Relaxed structures: P-3m1 Ta2C(0001) on R-3m B6As(01-12)

4 cells of Ta2C(0001) on 1 of B6As(01-12), with [1-100] along [01-1-1]; the film is strained by −1.2% and −1.2% in the plane and +0.9% along its normal. The learned potential PET-MAD placed the film on the substrate, for up to three pairs of terminations. DFT then relaxed up to 6 Å on each side of the interface, with the rest of the substrate held and the rest of the film rigid, and the same atoms of each slab alone.

The interface (10 As, 60 B, 12 C and 24 Ta atoms), relaxed in r2SCAN+rVV10:
106
Lattice="5.3108 0 0 0 6.13 0 0 0 46.08" pbc="T T F"
B 3.676 3.069 6.736
B 5.069 2.263 6.841
B 5.069 3.874 6.844
As 2.545 6.129 6.901
B 3.617 1.594 7.594
B 3.618 4.538 7.597
B 0.916 3.068 7.918
B 2.628 3.066 8.1
B 5.209 1.631 8.409
B 5.207 4.504 8.413
As 0.968 0.002 8.75
B 3.733 2.108 9.32
B 3.731 4.021 9.323
B 5.227 3.066 9.408
B 1.864 0 10.527
B 3.347 0.954 10.595
B 3.347 5.176 10.595
As 0.895 3.064 11.149
B 1.884 1.383 11.56
B 1.884 4.747 11.56
B 4.444 0 11.813
B 0.883 0 12.055
B 3.443 1.383 12.308
B 3.443 4.747 12.308
As 4.429 3.065 12.729
B 3.48 0 13.346
B 1.979 0.949 13.281
B 1.979 5.18 13.281
B 1.575 2.115 14.544
B 0.074 3.065 14.48
B 1.575 4.014 14.544
As 4.436 0 15.096
B 0.111 1.682 15.518
B 0.111 4.448 15.518
B 2.671 3.065 15.771
B 4.42 3.065 16.013
B 1.67 1.682 16.266
B 1.67 4.448 16.266
As 2.656 0 16.688
B 0.206 2.115 17.239
B 0.206 4.014 17.239
B 1.707 3.065 17.304
B 3.612 0 18.438
B 5.113 0.949 18.503
B 5.113 5.18 18.503
As 2.663 3.065 19.054
B 3.649 1.383 19.476
B 3.649 4.747 19.476
B 0.898 0 19.729
B 2.647 0 19.971
B 5.208 1.383 20.224
B 5.208 4.747 20.224
As 0.889 3.065 20.643
B 3.75 0.946 21.202
B 3.75 5.184 21.202
B 5.252 0 21.255
B 1.865 3.065 22.385
B 3.351 2.104 22.48
B 3.35 4.027 22.48
As 0.893 0.001 22.983
B 1.872 1.664 23.419
B 1.872 4.467 23.419
B 4.434 3.066 23.684
B 0.856 3.065 23.883
B 3.432 1.656 24.234
B 3.431 4.475 24.234
As 4.494 0 24.801
B 1.935 2.156 25.098
B 1.935 3.975 25.098
B 3.535 3.065 25.213
Ta 0.686 0.001 26.931
Ta 3.362 1.506 26.968
Ta 0.657 3.066 26.958
Ta 3.362 4.625 26.968
C 2.446 0.001 28.235
C 5.13 1.515 28.226
C 2.442 3.066 28.187
C 5.13 4.616 28.226
Ta 4.231 3.066 29.446
Ta 4.232 0.001 29.459
Ta 1.575 1.536 29.456
Ta 1.575 4.596 29.456
Ta 0.693 0 31.905
Ta 3.348 1.533 31.905
Ta 0.693 3.065 31.905
Ta 3.348 4.598 31.905
C 2.463 0.001 33.173
C 5.118 1.534 33.173
C 2.463 3.066 33.173
C 5.118 4.599 33.173
Ta 4.232 0.001 34.441
Ta 1.576 1.534 34.441
Ta 4.232 3.066 34.441
Ta 1.576 4.599 34.441
Ta 0.69 0.001 36.864
Ta 3.346 1.534 36.864
Ta 0.69 3.066 36.864
Ta 3.346 4.599 36.864
C 2.46 0.002 38.133
C 5.115 1.535 38.133
C 2.46 3.067 38.133
C 5.115 4.6 38.133
Ta 4.231 0.003 39.419
Ta 1.575 1.535 39.419
Ta 4.231 3.068 39.419
Ta 1.575 4.6 39.419

The slab of R-3m B6As(01-12) alone (10 As and 60 B atoms), relaxed in r2SCAN+rVV10:
70
Lattice="5.3108 0 0 0 6.13 0 0 0 32" pbc="T T F"
B 3.676 3.069 6.845
B 5.069 2.263 6.949
B 5.069 3.874 6.952
As 2.545 6.129 7.009
B 3.617 1.594 7.702
B 3.618 4.538 7.706
B 0.916 3.068 8.026
B 2.628 3.066 8.208
B 5.209 1.631 8.518
B 5.207 4.504 8.521
As 0.968 0.002 8.858
B 3.733 2.108 9.428
B 3.731 4.021 9.431
B 5.227 3.066 9.516
B 1.864 0 10.635
B 3.347 0.954 10.703
B 3.347 5.176 10.704
As 0.895 3.064 11.257
B 1.884 1.383 11.668
B 1.884 4.747 11.668
B 4.444 0 11.921
B 0.883 0 12.163
B 3.443 1.383 12.416
B 3.443 4.747 12.416
As 4.429 3.065 12.838
B 1.979 0.949 13.389
B 1.979 5.18 13.389
B 3.48 0 13.454
B 0.074 3.065 14.588
B 1.575 2.115 14.653
B 1.575 4.014 14.653
As 4.436 0 15.204
B 0.111 1.682 15.626
B 0.111 4.448 15.626
B 2.671 3.065 15.879
B 4.42 3.065 16.121
B 1.67 1.682 16.374
B 1.67 4.448 16.374
As 2.656 0 16.796
B 0.206 2.115 17.348
B 0.206 4.014 17.348
B 1.707 3.065 17.412
B 3.612 0 18.547
B 5.113 0.949 18.611
B 5.113 5.18 18.611
As 2.663 3.065 19.163
B 3.649 1.383 19.584
B 3.649 4.747 19.584
B 0.898 0 19.837
B 2.647 0 20.079
B 5.208 1.383 20.332
B 5.208 4.747 20.332
As 0.888 3.065 20.745
B 3.747 0.949 21.303
B 3.746 5.181 21.304
B 5.237 0 21.371
B 1.859 3.064 22.481
B 3.343 2.109 22.583
B 3.344 4.02 22.583
As 0.803 6.129 23.152
B 1.868 1.63 23.491
B 1.869 4.499 23.49
B 4.442 3.064 23.81
B 0.854 3.065 23.961
B 3.457 1.6 24.324
B 3.458 4.529 24.324
As 4.553 0 24.983
B 2.006 2.272 25.065
B 2.006 3.857 25.064
B 3.379 3.065 25.197

The strained slab of P-3m1 Ta2C(0001) alone (12 C and 24 Ta atoms), relaxed in r2SCAN+rVV10:
36
Lattice="5.3108 0 0 0 6.13 0 0 0 25.6" pbc="T T F"
Ta 0.785 0.009 6.58
Ta 3.44 1.542 6.58
Ta 0.785 3.074 6.58
Ta 3.44 4.607 6.58
C 2.553 0.009 7.819
C 5.208 1.542 7.819
C 2.553 3.074 7.819
C 5.208 4.607 7.819
Ta 4.32 0.009 9.073
Ta 1.664 1.542 9.073
Ta 4.32 3.074 9.073
Ta 1.664 4.607 9.073
Ta 0.786 0.009 11.531
Ta 3.442 1.541 11.531
Ta 0.786 3.074 11.531
Ta 3.442 4.606 11.531
C 2.556 0.01 12.8
C 5.211 1.542 12.8
C 2.556 3.075 12.8
C 5.211 4.607 12.8
Ta 4.325 0.01 14.068
Ta 1.67 1.542 14.068
Ta 4.325 3.075 14.068
Ta 1.67 4.607 14.068
Ta 0.784 0.01 16.491
Ta 3.439 1.542 16.491
Ta 0.784 3.075 16.491
Ta 3.439 4.607 16.491
C 2.553 0.011 17.76
C 5.208 1.543 17.76
C 2.553 3.076 17.76
C 5.208 4.608 17.76
Ta 4.324 0.011 19.045
Ta 1.668 1.544 19.045
Ta 4.324 3.076 19.045
Ta 1.668 4.609 19.045
